Relaxed surfaces of EuGd2Te4 (Pnma)

Miller indices refer to the conventional cell with roughly a = 13.5 Å, b = 4.5 Å, c = 16.0 Å. A slab's termination, or an adsorbate's site, needn't be the most stable one. Unless it was free, the lattice is the bulk crystal's, which may come from another functional.

A (100) slab (4 Eu, 8 Gd and 16 Te atoms), relaxed in r2SCAN:
28
Lattice="4.4287 0 0 0 16.0291 0 0 0 29.0238" pbc="T T F"
Te 3.322 2.881 8.327
Eu 1.107 5.178 8.625
Te 3.322 7.474 9.234
Te 1.107 14.822 9.64
Gd 1.107 1.707 10.232
Gd 1.107 9.481 10.165
Te 3.322 11.404 10.629
Te 1.107 4.536 11.721
Gd 3.322 14.317 11.659
Te 3.322 1.287 12.402
Gd 3.322 6.467 12.447
Te 1.107 8.578 12.993
Te 1.107 13.263 13.761
Eu 3.322 10.789 14.374
Eu 1.107 2.775 14.65
Te 3.322 5.249 15.266
Te 3.322 0.563 16.032
Te 1.107 9.301 16.623
Gd 1.107 14.482 16.578
Te 3.322 12.55 17.304
Gd 1.107 6.302 17.366
Te 1.107 3.389 18.397
Gd 3.322 9.722 18.792
Gd 3.322 1.467 18.86
Te 3.322 6.808 19.386
Te 1.107 15.489 19.792
Eu 3.322 13.192 20.4
Te 1.107 10.896 20.699
